Relaxed structures from a DFT study of interstitial N at the metastable form of the coincidence interface of Al3Sc(111) with N-terminated wurtzite AlN(000-1)

They can include metastable forms and reference structures, such as a clean host or a free molecule. Learned potentials proposed many of the starting structures, and made any amorphous part.

A slab (Al133N53Sc27, net moment 6.4 μB), relaxed in r2SCAN with the first 42 atoms held:
213
Lattice="11.5584 0 0 -5.7792 10.0099 0 0 0 37.69" pbc="T T F"
N 8.051 0.807 13.53
N -0.331 1.564 13.531
Al 9.42 2.101 13.467
N 8.975 3.933 13.534
N 4.977 0.054 13.588
N 2.796 2.352 13.649
N 5.889 3.166 13.575
N 0.543 4.616 13.584
N 3.635 5.432 13.571
N -1.694 6.969 13.589
N 1.389 7.705 13.645
N 4.478 8.525 13.577
N -3.926 9.286 13.589
N 6.724 6.248 13.651
Al 3.196 0.533 14.184
Al 6.301 1.373 14.181
Al 0.986 2.839 14.209
Al 4.128 3.683 14.192
Al 7.207 4.435 14.203
Al -1.216 5.163 14.187
Al 1.875 5.885 14.189
Al 4.902 6.737 14.185
Al -3.457 7.501 14.184
Al -0.384 8.271 14.18
Al 2.717 9.033 14.196
Al 5.828 9.775 14.185
Al -2.169 7.077 16.733
Al -3.611 9.604 16.727
Al -0.705 9.588 16.729
Al 6.504 2.029 16.802
Al 0.692 2.117 16.83
Sc 3.564 2.085 16.826
Al 5.026 4.549 16.766
Al 7.94 4.536 16.832
Al -0.761 4.61 16.803
Al 2.16 4.64 16.764
Sc 6.538 7.043 16.824
Sc 0.753 7.132 16.829
Al 3.672 7.075 16.76
Al 2.222 9.6 16.828
Al 5.111 9.616 16.797
Sc 9.395 2.08 16.916
N 3.196 0.56 6.544
N 4.081 3.641 6.536
N 1.849 5.937 6.542
N 4.964 6.726 6.502
N -3.476 7.491 6.544
N -0.372 8.258 6.521
N 6.308 1.322 6.554
N 0.954 2.855 6.591
N 7.194 4.409 6.555
N -1.257 5.18 6.567
N 2.742 9.027 6.561
N 5.851 9.805 6.618
Al 5.026 0.025 6.837
N 9.418 2.099 6.815
Al -1.644 6.962 6.844
Al 4.572 8.498 6.847
Al 8.044 0.843 6.874
Al -0.34 1.572 6.86
Al 2.69 2.372 6.865
Al 5.874 3.064 6.858
Al 9.016 3.92 6.876
Al 0.475 4.614 6.851
Al 3.677 5.483 6.855
Al 6.685 6.226 6.853
Al 1.35 7.754 6.86
Al -3.972 9.305 6.88
N 4.938 0.047 8.812
Al 9.409 2.093 8.834
N 2.799 2.339 8.8
N 5.852 3.176 8.799
N 0.547 4.694 8.817
N 3.613 5.412 8.801
N 6.762 6.225 8.794
N -1.725 6.995 8.816
N 1.421 7.725 8.798
N 4.479 8.504 8.818
N -3.886 9.273 8.817
N 8.06 0.767 8.889
N 8.932 3.927 8.89
N -0.351 1.591 8.968
Al 6.275 1.336 9.184
Al 0.999 2.885 9.187
Al -1.246 5.202 9.195
Al 4.957 6.719 9.205
Al -0.378 8.264 9.207
Al 5.85 9.776 9.172
Al 3.2 0.551 9.296
Al 4.082 3.639 9.289
Al 7.175 4.444 9.291
Al 1.855 5.946 9.292
Al -3.468 7.489 9.296
Al 2.735 8.998 9.297
N 6.266 1.353 11.15
N 3.183 0.56 11.219
N 1.027 2.88 11.164
N 4.085 3.642 11.205
N 7.164 4.453 11.204
N -1.225 5.2 11.16
N 1.861 5.949 11.211
N 4.963 6.714 11.17
N -3.479 7.484 11.219
N -0.361 8.263 11.181
N 2.719 8.991 11.211
N 5.865 9.748 11.152
Al 8.03 0.79 11.545
Al -0.317 1.567 11.458
N 9.405 2.106 11.456
Al 4.971 0.05 11.641
Al 8.965 3.958 11.552
Al 0.534 4.646 11.644
Al -1.688 6.975 11.643
Al 4.512 8.511 11.639
Al 2.766 2.359 11.68
Al 5.864 3.14 11.658
Al 3.638 5.439 11.653
Al 6.724 6.234 11.682
Al 1.392 7.724 11.68
Al -3.935 9.283 11.657
Sc 0.76 0.44 19.227
Al 3.628 0.398 19.171
Sc 6.516 0.377 19.221
Al 9.422 0.396 19.204
Al -0.711 2.942 19.206
Al 2.159 2.945 19.176
Al 5.07 2.906 19.158
Al 7.926 2.907 19.206
Sc -2.195 5.432 19.217
Al 0.719 5.42 19.154
Sc 3.619 5.42 19.227
Al 6.492 5.392 19.175
Al -3.595 7.938 19.169
Al -0.729 7.924 19.17
Al 2.206 7.92 19.174
Al 5.073 7.934 19.152
Al -0.714 6.26 21.547
Sc -2.156 8.757 21.55
Al -0.698 1.248 21.564
Al 5.067 1.242 21.567
Al 7.948 1.24 21.562
Al 2.183 1.253 21.572
Sc 6.5 3.743 21.563
Al -2.164 3.758 21.553
Sc 0.734 3.762 21.555
Al 3.62 3.754 21.573
Al 5.062 6.244 21.565
Al -3.612 6.255 21.55
Al 2.184 6.253 21.565
Sc 3.631 8.749 21.554
Al -5.038 8.761 21.558
Al 0.733 8.754 21.562
Al 0.744 2.076 23.922
Al 6.508 2.075 23.932
Sc 9.41 2.086 23.907
Al -0.71 4.583 23.909
Al 2.184 4.582 23.933
Al 5.064 4.582 23.937
Al 7.952 4.587 23.907
Al -2.165 7.098 23.905
Sc 0.726 7.085 23.939
Al 3.629 7.08 23.921
Sc 6.513 7.088 23.921
Al -3.592 9.594 23.929
Al -0.716 9.595 23.929
Al 2.17 9.595 23.924
Al 5.082 9.589 23.915
Sc 3.632 2.085 23.966
Sc -2.147 5.44 26.195
Sc 0.753 0.409 26.29
Al 3.622 0.402 26.348
Sc 6.494 0.411 26.289
Al 9.411 0.426 26.256
Al -0.722 2.914 26.281
Al 2.196 2.919 26.349
Al 7.918 2.948 26.275
Al 0.728 5.422 26.317
Sc 3.611 5.423 26.291
Al 6.5 5.371 26.314
Al -3.6 7.92 26.306
Al -0.746 7.929 26.314
Al 2.159 7.91 26.288
Al 5.089 7.897 26.303
Al 5.113 2.94 26.442
Al 8.124 1.342 28.479
Al 9.296 3.746 28.471
Al -0.662 1.22 28.628
Al 7.847 6.172 28.568
Al -0.742 6.258 28.634
Al 0.691 8.656 28.585
Sc 3.602 8.761 28.585
Al 2.192 1.25 28.747
Sc 0.664 3.769 28.688
Al 3.67 3.792 28.744
Al 5.091 6.148 28.718
Al 2.232 6.212 28.651
Al -5.065 8.776 28.706
Al 5.129 1.183 28.807
Sc -2.219 8.717 28.799
Sc 6.668 3.416 30.013
N 5.698 1.636 30.654
Al -2.32 5.244 30.689
Al 9.499 2.255 30.772
Al 0.807 7.102 30.791
Sc 7.147 0.243 30.861
Al 0.706 2.078 31.044
Al 2.12 4.647 31.042
Sc 6.616 7.032 31.006
Al 3.592 7.22 30.993
Al 5.014 9.655 30.99
Sc 3.765 2.117 31.092
Al -3.861 9.74 31.197
Al 4.686 4.914 31.428

A slab (Al133N52Sc27, net moment 6.4 μB), relaxed in r2SCAN with the first 42 atoms held:
212
Lattice="11.5584 0 0 -5.7792 10.0099 0 0 0 37.69" pbc="T T F"
N 8.051 0.807 13.53
N -0.331 1.564 13.531
Al 9.42 2.101 13.467
N 8.975 3.933 13.534
N 4.977 0.054 13.588
N 2.796 2.352 13.649
N 5.889 3.166 13.575
N 0.543 4.616 13.584
N 3.635 5.432 13.571
N -1.694 6.969 13.589
N 1.389 7.705 13.645
N 4.478 8.525 13.577
N -3.926 9.286 13.589
N 6.724 6.248 13.651
Al 3.196 0.533 14.184
Al 6.301 1.373 14.181
Al 0.986 2.839 14.209
Al 4.128 3.683 14.192
Al 7.207 4.435 14.203
Al -1.216 5.163 14.187
Al 1.875 5.885 14.189
Al 4.902 6.737 14.185
Al -3.457 7.501 14.184
Al -0.384 8.271 14.18
Al 2.717 9.033 14.196
Al 5.828 9.775 14.185
Al -2.169 7.077 16.733
Al -3.611 9.604 16.727
Al -0.705 9.588 16.729
Al 6.504 2.029 16.802
Al 0.692 2.117 16.83
Sc 3.564 2.085 16.826
Al 5.026 4.549 16.766
Al 7.94 4.536 16.832
Al -0.761 4.61 16.803
Al 2.16 4.64 16.764
Sc 6.538 7.043 16.824
Sc 0.753 7.132 16.829
Al 3.672 7.075 16.76
Al 2.222 9.6 16.828
Al 5.111 9.616 16.797
Sc 9.395 2.08 16.916
N 3.2 0.554 6.542
N 4.088 3.642 6.542
N 7.201 4.405 6.536
N 1.853 5.941 6.522
N 4.969 6.724 6.535
N -3.479 7.491 6.535
N -0.364 8.262 6.519
N 6.309 1.33 6.573
N 0.964 2.859 6.593
N -1.252 5.179 6.563
N 2.737 9.024 6.558
N 5.854 9.813 6.588
Al 5.032 0.028 6.841
N 9.421 2.096 6.812
Al 5.921 3.112 6.841
Al 0.578 4.641 6.846
Al 6.761 6.145 6.849
Al 1.364 7.695 6.83
Al 8.043 0.841 6.878
Al -0.334 1.581 6.855
Al 2.7 2.367 6.867
Al 8.925 3.892 6.87
Al 3.579 5.457 6.861
Al -1.657 7.022 6.862
Al 4.56 8.561 6.867
Al -3.976 9.304 6.868
N 4.934 0.043 8.813
Al 9.423 2.098 8.831
N 2.794 2.345 8.803
N 5.839 3.149 8.812
N 0.505 4.686 8.815
N 3.658 5.421 8.806
N 6.732 6.261 8.79
N -1.721 6.963 8.803
N 1.414 7.754 8.802
N 4.486 8.48 8.804
N -3.881 9.275 8.808
N 8.069 0.773 8.892
N 8.977 3.939 8.886
N -0.345 1.577 8.96
Al 6.272 1.336 9.186
Al 0.989 2.882 9.184
Al 7.174 4.44 9.194
Al 1.853 5.956 9.206
Al -0.37 8.264 9.204
Al 5.86 9.771 9.179
Al 3.2 0.558 9.296
Al 4.094 3.634 9.293
Al -1.241 5.191 9.293
Al 4.962 6.716 9.287
Al -3.474 7.492 9.29
Al 2.728 8.999 9.295
N 5.864 9.744 11.149
N 3.182 0.56 11.218
N 6.268 1.346 11.154
N 1.024 2.88 11.162
N 4.082 3.642 11.21
N 7.168 4.455 11.162
N -1.226 5.205 11.202
N 1.862 5.945 11.173
N 4.964 6.718 11.205
N -3.475 7.484 11.213
N -0.367 8.26 11.179
N 2.727 8.991 11.209
Al 8.031 0.789 11.545
Al -0.317 1.568 11.464
N 9.406 2.106 11.457
Al 4.971 0.05 11.641
Al 5.87 3.143 11.639
Al 8.954 3.955 11.552
Al 0.546 4.648 11.646
Al 2.765 2.36 11.679
Al 3.628 5.435 11.652
Al 6.734 6.224 11.681
Al -1.689 6.982 11.662
Al 1.394 7.717 11.66
Al 4.511 8.515 11.659
Al -3.933 9.282 11.659
Sc 0.757 0.441 19.227
Al 3.627 0.398 19.17
Sc 6.516 0.378 19.221
Al 9.42 0.395 19.204
Al -0.712 2.944 19.206
Al 2.159 2.945 19.174
Al 5.071 2.906 19.155
Al 7.926 2.907 19.206
Sc -2.197 5.431 19.223
Al 0.717 5.419 19.154
Sc 3.62 5.42 19.227
Al 6.493 5.392 19.174
Al -3.596 7.937 19.171
Al -0.731 7.923 19.171
Al 2.206 7.92 19.173
Al 5.073 7.933 19.153
Al -0.703 1.249 21.567
Al 5.065 1.242 21.562
Al 7.952 1.24 21.564
Al 2.18 1.252 21.567
Sc 6.502 3.746 21.553
Al -2.164 3.76 21.566
Sc 0.732 3.761 21.551
Al 3.619 3.755 21.567
Al 5.066 6.247 21.564
Al -3.609 6.255 21.561
Al -0.718 6.258 21.555
Al 2.183 6.253 21.56
Sc 3.632 8.749 21.55
Al -5.038 8.761 21.562
Sc -2.158 8.755 21.551
Al 0.733 8.753 21.559
Al 0.735 2.079 23.924
Sc 3.625 2.081 23.949
Al 6.51 2.08 23.919
Sc 9.402 2.084 23.93
Al -0.712 4.587 23.922
Al 2.178 4.588 23.921
Al 5.073 4.581 23.924
Al 7.956 4.582 23.921
Al -2.157 7.093 23.927
Sc 0.729 7.088 23.93
Al 3.629 7.08 23.913
Sc 6.519 7.085 23.936
Al -3.592 9.588 23.933
Al -0.719 9.586 23.926
Al 2.172 9.591 23.915
Al 5.076 9.589 23.922
Sc 0.735 0.41 26.295
Al 3.63 0.402 26.336
Sc 6.508 0.413 26.254
Al 9.397 0.431 26.285
Al -0.714 2.92 26.288
Al 2.177 2.916 26.302
Al 5.083 2.911 26.309
Al 7.958 2.918 26.3
Sc -2.149 5.424 26.261
Al 0.731 5.429 26.302
Sc 3.641 5.419 26.276
Al 6.527 5.418 26.312
Al -3.581 7.93 26.322
Al -0.718 7.923 26.332
Al 2.158 7.915 26.274
Al 5.081 7.921 26.281
Al 8.018 1.272 28.635
Al 9.369 3.743 28.606
Sc 0.714 3.761 28.647
Al 2.245 6.203 28.601
Sc 3.606 8.737 28.569
Al -0.701 1.234 28.671
Al 2.146 1.239 28.692
Al 5.15 1.196 28.748
Sc 6.488 3.737 28.689
Al 3.633 3.763 28.666
Al -3.574 6.245 28.68
Al 5.08 6.246 28.691
Al -0.73 6.269 28.714
Al 0.736 8.715 28.652
Al -5.047 8.773 28.716
Sc -2.179 8.779 28.807
Al 0.965 7.032 30.805
Al 9.547 2.246 30.914
Al 0.753 2.091 31.035
Sc 3.625 2.087 30.968
Al 2.276 4.604 31.002
Al 8.288 4.689 30.999
Al 3.686 7.122 31.034
Sc 6.64 7.062 31.045
Al 5.016 9.645 31.042
Sc 2.033 9.779 31.049
Al 4.962 4.712 31.089
Al -3.846 9.747 31.151

A slab (Al133N53Sc27, net moment 6.4 μB), relaxed in r2SCAN with the first 42 atoms held:
213
Lattice="11.5584 0 0 -5.7792 10.0099 0 0 0 37.69" pbc="T T F"
N 8.051 0.807 13.53
N -0.331 1.564 13.531
Al 9.42 2.101 13.467
N 8.975 3.933 13.534
N 4.977 0.054 13.588
N 2.796 2.352 13.649
N 5.889 3.166 13.575
N 0.543 4.616 13.584
N 3.635 5.432 13.571
N -1.694 6.969 13.589
N 1.389 7.705 13.645
N 4.478 8.525 13.577
N -3.926 9.286 13.589
N 6.724 6.248 13.651
Al 3.196 0.533 14.184
Al 6.301 1.373 14.181
Al 0.986 2.839 14.209
Al 4.128 3.683 14.192
Al 7.207 4.435 14.203
Al -1.216 5.163 14.187
Al 1.875 5.885 14.189
Al 4.902 6.737 14.185
Al -3.457 7.501 14.184
Al -0.384 8.271 14.18
Al 2.717 9.033 14.196
Al 5.828 9.775 14.185
Al -2.169 7.077 16.733
Al -3.611 9.604 16.727
Al -0.705 9.588 16.729
Al 6.504 2.029 16.802
Al 0.692 2.117 16.83
Sc 3.564 2.085 16.826
Al 5.026 4.549 16.766
Al 7.94 4.536 16.832
Al -0.761 4.61 16.803
Al 2.16 4.64 16.764
Sc 6.538 7.043 16.824
Sc 0.753 7.132 16.829
Al 3.672 7.075 16.76
Al 2.222 9.6 16.828
Al 5.111 9.616 16.797
Sc 9.395 2.08 16.916
N 3.197 0.56 6.543
N 4.081 3.641 6.536
N 1.849 5.937 6.542
N 4.965 6.726 6.503
N -3.476 7.491 6.544
N -0.372 8.258 6.521
N 6.308 1.321 6.555
N 0.954 2.855 6.594
N 7.194 4.409 6.556
N -1.257 5.18 6.568
N 2.743 9.027 6.561
N 5.851 9.805 6.62
Al 5.026 0.025 6.837
N 9.418 2.099 6.817
Al -1.645 6.962 6.844
Al 4.573 8.498 6.847
Al 8.044 0.843 6.876
Al -0.34 1.572 6.862
Al 2.69 2.372 6.865
Al 5.874 3.063 6.859
Al 9.017 3.919 6.877
Al 0.475 4.614 6.852
Al 3.677 5.483 6.855
Al 6.685 6.227 6.853
Al 1.35 7.754 6.86
Al -3.972 9.305 6.88
N 4.938 0.047 8.812
Al 9.409 2.093 8.836
N 2.8 2.338 8.8
N 5.852 3.176 8.799
N 0.547 4.694 8.818
N 3.613 5.411 8.801
N 6.763 6.225 8.795
N -1.725 6.995 8.816
N 1.422 7.725 8.798
N 4.479 8.503 8.818
N -3.885 9.273 8.817
N 8.06 0.766 8.891
N 8.932 3.927 8.891
N -0.351 1.591 8.971
Al 6.275 1.336 9.184
Al 0.999 2.885 9.186
Al -1.245 5.202 9.196
Al 4.957 6.719 9.205
Al -0.378 8.264 9.207
Al 5.85 9.776 9.172
Al 3.201 0.551 9.297
Al 4.082 3.639 9.289
Al 7.175 4.444 9.291
Al 1.856 5.946 9.293
Al -3.467 7.489 9.297
Al 2.735 8.997 9.297
N 3.184 0.56 11.219
N 6.266 1.353 11.15
N 1.027 2.88 11.163
N 4.085 3.642 11.205
N 7.165 4.452 11.204
N -1.225 5.2 11.16
N 1.861 5.949 11.211
N 4.963 6.714 11.171
N -3.479 7.484 11.22
N -0.361 8.263 11.181
N 2.719 8.991 11.211
N 5.865 9.747 11.152
Al 8.03 0.79 11.545
Al -0.317 1.567 11.456
N 9.405 2.106 11.456
Al 4.971 0.05 11.641
Al 8.966 3.957 11.552
Al 0.534 4.646 11.644
Al -1.687 6.975 11.644
Al 4.513 8.511 11.639
Al 2.766 2.359 11.68
Al 5.865 3.14 11.658
Al 3.638 5.439 11.653
Al 6.724 6.234 11.682
Al 1.392 7.724 11.68
Al -3.935 9.283 11.657
Sc 0.756 0.442 19.226
Al 3.627 0.399 19.174
Sc 6.516 0.379 19.222
Al 9.42 0.395 19.203
Al -0.712 2.943 19.206
Al 2.159 2.944 19.175
Al 5.07 2.906 19.156
Al 7.927 2.906 19.205
Sc -2.197 5.429 19.219
Al 0.717 5.419 19.153
Sc 3.62 5.419 19.227
Al 6.493 5.391 19.172
Al -3.596 7.937 19.174
Al -0.732 7.924 19.172
Al 2.206 7.92 19.172
Al 5.073 7.933 19.151
Al -0.721 6.257 21.548
Al -0.703 1.248 21.569
Al 5.064 1.241 21.565
Al 7.951 1.241 21.566
Al 2.181 1.251 21.57
Sc 6.502 3.744 21.553
Al -2.164 3.759 21.564
Sc 0.733 3.759 21.555
Al 3.62 3.754 21.57
Al 2.185 6.25 21.556
Al 5.066 6.247 21.56
Al -3.608 6.256 21.556
Sc 3.63 8.749 21.551
Al -5.037 8.764 21.563
Sc -2.157 8.758 21.562
Al 0.73 8.755 21.557
Al 0.741 2.08 23.931
Al 6.505 2.077 23.926
Sc 9.402 2.088 23.935
Al -0.712 4.589 23.918
Al 2.183 4.583 23.92
Al 5.071 4.581 23.922
Al 7.949 4.591 23.914
Al -2.162 7.087 23.92
Sc 0.732 7.082 23.904
Al 3.631 7.075 23.904
Sc 6.513 7.089 23.927
Al -3.597 9.587 23.944
Al -0.715 9.583 23.941
Al 2.166 9.591 23.921
Al 5.073 9.588 23.922
Sc 3.626 2.072 23.96
Sc -2.156 5.414 26.248
Al 2.175 7.914 26.241
Sc 0.719 0.425 26.289
Sc 6.505 0.425 26.284
Al 9.399 0.433 26.284
Al -0.719 2.927 26.298
Al 2.185 2.899 26.327
Al 5.081 2.931 26.306
Al 7.949 2.943 26.294
Sc 3.642 5.416 26.279
Al 0.728 5.453 26.295
Al 6.529 5.452 26.314
Al -0.758 7.924 26.31
Al 5.089 7.931 26.298
Al -3.565 7.951 26.342
Al 3.618 0.362 26.453
Al 0.741 8.574 28.47
Al 8.034 1.345 28.565
Al -2.197 3.805 28.619
Sc 0.7 3.79 28.637
Al 2.237 6.211 28.604
Sc 3.591 8.758 28.586
Al 2.113 1.214 28.727
Al -0.707 1.254 28.674
Al 5.138 1.284 28.749
Al 3.631 3.748 28.709
Sc 6.497 3.804 28.67
Al -0.786 6.309 28.668
Al 5.053 6.275 28.686
Al -3.549 6.362 28.706
Al -4.982 8.807 28.724
Sc -1.903 8.913 29.786
N 4.993 0.538 30.568
Al 0.837 7.083 30.75
Sc 6.924 0.063 30.833
Al 9.324 2.253 30.863
Sc 3.627 1.968 31.043
Al 0.608 2.171 31.031
Al 2.207 4.626 30.99
Al 8.184 4.768 31.014
Al 3.595 7.085 30.996
Sc 6.53 7.135 31.048
Al 4.868 9.691 30.993
Al 4.915 4.718 31.123
Al -4.114 9.83 31.411

A slab (Al133N53Sc27, net moment 3.5 μB), relaxed in r2SCAN with the first 42 atoms held:
213
Lattice="11.5584 0 0 -5.7792 10.0099 0 0 0 37.69" pbc="T T F"
N 8.051 0.807 13.53
N -0.331 1.564 13.531
Al 9.42 2.101 13.467
N 8.975 3.933 13.534
N 4.977 0.054 13.588
N 2.796 2.352 13.649
N 5.889 3.166 13.575
N 0.543 4.616 13.584
N 3.635 5.432 13.571
N -1.694 6.969 13.589
N 1.389 7.705 13.645
N 4.478 8.525 13.577
N -3.926 9.286 13.589
N 6.724 6.248 13.651
Al 3.196 0.533 14.184
Al 6.301 1.373 14.181
Al 0.986 2.839 14.209
Al 4.128 3.683 14.192
Al 7.207 4.435 14.203
Al -1.216 5.163 14.187
Al 1.875 5.885 14.189
Al 4.902 6.737 14.185
Al -3.457 7.501 14.184
Al -0.384 8.271 14.18
Al 2.717 9.033 14.196
Al 5.828 9.775 14.185
Al -2.169 7.077 16.733
Al -3.611 9.604 16.727
Al -0.705 9.588 16.729
Al 6.504 2.029 16.802
Al 0.692 2.117 16.83
Sc 3.564 2.085 16.826
Al 5.026 4.549 16.766
Al 7.94 4.536 16.832
Al -0.761 4.61 16.803
Al 2.16 4.64 16.764
Sc 6.538 7.043 16.824
Sc 0.753 7.132 16.829
Al 3.672 7.075 16.76
Al 2.222 9.6 16.828
Al 5.111 9.616 16.797
Sc 9.395 2.08 16.916
N 2.728 9.38 4.205
N 2.653 9.626 5.27
N 3.211 0.571 6.546
N 6.258 1.352 6.472
N 1.852 5.884 6.485
N 4.982 6.665 6.458
N -0.424 8.262 6.469
N 5.886 9.82 6.51
N 0.966 2.839 6.595
N 4.074 3.653 6.553
N 7.222 4.373 6.639
N -1.232 5.204 6.637
N -3.522 7.486 6.557
Al 5.028 0.028 6.835
N 9.454 2.144 6.813
Al 0.534 4.609 6.839
Al 3.611 5.495 6.837
Al 6.709 6.115 6.842
Al 7.959 1.152 6.922
Al -0.321 1.57 6.881
Al 2.702 2.378 6.878
Al 5.883 3.125 6.852
Al 8.991 3.963 6.909
Al -1.703 6.98 6.863
Al 1.069 7.409 6.926
Al 4.944 8.371 6.936
Al -3.939 9.324 6.867
N 1.412 7.747 8.75
N 4.937 0.047 8.805
N 8.052 0.754 8.785
N 2.793 2.337 8.813
N 5.827 3.127 8.823
N 0.539 4.664 8.849
N 3.648 5.402 8.817
N 6.752 6.259 8.813
N -1.725 7 8.831
N 4.483 8.507 8.755
N -3.894 9.281 8.81
N -0.332 1.563 8.937
Al 9.445 2.095 8.906
N 8.978 3.907 8.973
Al 6.252 1.33 9.224
Al 0.999 2.874 9.206
Al 7.172 4.432 9.171
Al -1.228 5.199 9.222
Al 1.876 5.922 9.231
Al 4.961 6.692 9.24
Al -0.39 8.279 9.235
Al 5.865 9.782 9.236
Al 3.199 0.556 9.299
Al 4.086 3.631 9.301
Al -3.475 7.491 9.306
Al 2.727 8.996 9.271
N 3.187 0.555 11.221
N 6.282 1.336 11.16
N 1.023 2.866 11.178
N 4.081 3.637 11.219
N 7.157 4.451 11.163
N -1.218 5.21 11.181
N 1.864 5.955 11.183
N 4.959 6.726 11.182
N -3.475 7.489 11.227
N -0.355 8.264 11.186
N 2.724 8.993 11.176
N 5.863 9.742 11.167
N 9.408 2.082 11.428
Al -0.306 1.562 11.515
Al 8.958 3.954 11.482
Al 8.03 0.775 11.589
Al 5.872 3.148 11.642
Al 0.539 4.649 11.633
Al 3.633 5.436 11.646
Al 4.972 0.047 11.655
Al 2.768 2.356 11.686
Al 6.73 6.222 11.664
Al -1.687 6.972 11.652
Al 1.396 7.715 11.678
Al 4.509 8.506 11.663
Al -3.925 9.277 11.67
Sc 0.757 0.44 19.226
Al 3.627 0.398 19.169
Sc 6.516 0.377 19.221
Al 9.42 0.394 19.203
Al -0.712 2.943 19.205
Al 2.159 2.944 19.174
Al 5.07 2.905 19.155
Al 7.927 2.907 19.205
Sc -2.197 5.43 19.223
Al 0.717 5.419 19.153
Sc 3.62 5.42 19.227
Al 6.494 5.392 19.174
Al -3.596 7.936 19.171
Al -0.731 7.922 19.17
Al 2.206 7.92 19.173
Al 5.074 7.932 19.153
Sc 3.632 8.748 21.549
Al -0.703 1.248 21.567
Al 5.065 1.241 21.562
Al 7.952 1.239 21.564
Al 2.18 1.252 21.567
Sc 6.502 3.745 21.553
Al -2.164 3.759 21.566
Sc 0.732 3.76 21.551
Al 3.619 3.754 21.566
Al 5.066 6.247 21.564
Al -3.608 6.254 21.56
Al -0.718 6.258 21.554
Al 2.183 6.253 21.56
Al -5.038 8.76 21.562
Sc -2.157 8.755 21.55
Al 0.733 8.752 21.559
Al 0.735 2.078 23.923
Sc 3.626 2.08 23.949
Al 6.51 2.079 23.919
Sc 9.402 2.083 23.93
Al -0.712 4.587 23.922
Al 2.178 4.587 23.92
Al 5.073 4.581 23.924
Al 7.956 4.581 23.921
Al -2.157 7.092 23.926
Sc 0.728 7.088 23.929
Al 3.629 7.079 23.912
Sc 6.52 7.084 23.935
Al -3.592 9.587 23.932
Al -0.718 9.585 23.925
Al 2.172 9.59 23.914
Al 5.076 9.588 23.921
Sc 0.735 0.41 26.294
Al 3.63 0.402 26.336
Sc 6.508 0.413 26.254
Al 9.397 0.43 26.285
Al -0.714 2.919 26.288
Al 2.177 2.915 26.302
Al 5.083 2.91 26.309
Al 7.958 2.917 26.3
Sc -2.149 5.424 26.259
Al 0.731 5.429 26.302
Sc 3.641 5.418 26.276
Al 6.526 5.417 26.312
Al -3.581 7.929 26.321
Al -0.718 7.922 26.331
Al 2.158 7.914 26.274
Al 5.081 7.92 26.28
Al 8.019 1.272 28.634
Al 9.37 3.742 28.603
Sc 0.714 3.761 28.647
Al 2.245 6.202 28.601
Sc 3.606 8.737 28.568
Al -0.701 1.233 28.67
Al 2.146 1.238 28.692
Al 5.15 1.196 28.749
Sc 6.488 3.736 28.69
Al 3.633 3.763 28.666
Al -3.575 6.245 28.678
Al 5.079 6.245 28.69
Al -0.731 6.268 28.713
Al 0.735 8.713 28.651
Al -5.047 8.773 28.716
Sc -2.179 8.778 28.807
Al 0.964 7.032 30.805
Al 9.547 2.245 30.912
Al 0.752 2.09 31.035
Sc 3.623 2.087 30.968
Al 2.274 4.604 31.002
Al 8.298 4.694 30.995
Al 3.685 7.122 31.033
Sc 6.64 7.061 31.044
Al 5.016 9.643 31.041
Sc 2.031 9.78 31.047
Al 4.96 4.712 31.089
Al -3.846 9.746 31.151
